NbCr6Sn3Ge3 (P3m1)

This crystal was derived from ZrCr6Ge6 (P6/mmm; itself a constructed crystal) by replacing Zr by Nb, then replacing 50% of the Ge by Sn in an ordered pattern.

The geometry is from r2SCAN (VASP, 500 eV cutoff) under symmetry constraints. Values from PBEsol (VASP) and the machine-learned potential MACE-MPA-0 follow a separate relaxation.

Computing times, on virtual CPUs of a shared Intel Xeon server
Method | k-points | One run
r2SCAN (VASP) | 8×8×4 | not given
r2SCAN (GPAW) | 8×8×4 | 16 min on 8 CPUs
PBEsol (VASP) | 8×8×4 | not given
SCAN (VASP) | 8×8×4 | not given
TM (VASP) | 8×8×4 | not given
MACE-MPA-0 | n/a | under 1 s on 1 CPU
One run is the wall time to compute the 13-atom cell from scratch, at fixed geometry with those k-points, plus any analysis of its bands, orbitals and charges, which differs between methods.

The properties listed below are for a state with no moment on Cr. The density of states is a broadened average over interpolated bands, and can be 20% or more from the value at the Fermi level itself.

Formation energy (eV/atom): r2SCAN gives 0.260, PBEsol gives 0.057, MACE-MPA-0 gives 0.126
Volume per atom (Å³): r2SCAN gives 15.11, PBEsol gives 14.86, MACE-MPA-0 gives 15.36
Bulk modulus (GPa): MACE-MPA-0 gives 129
Density of states within 0.4 eV of E_F (states/eV per atom): r2SCAN gives 0.95, PBEsol gives 1.10

It has no band gap in r2SCAN, and the states at the Fermi level are mainly Cr d.

At 0 K, MACE-MPA-0 finds no imaginary vibration in a supercell of 52 atoms. In r2SCAN it is unstable against its elements.

The crystal is trigonal, P3m1 (No. 156), with a = 5.115 Å, c = 8.671 Å. Its sites are Cr 3d (0.5013, 0.0026, 0.245), 3d (0.5001, 0.0002, 0.751); Sn 1b (1/3, 2/3, 0.999), 1c (2/3, 1/3, 0.499), 1a (0, 0, 0.337); Ge 1c (2/3, 1/3, 0.998), 1b (1/3, 2/3, 0.499), 1a (0, 0, 0.685); Nb 1a (0, 0, 0.996).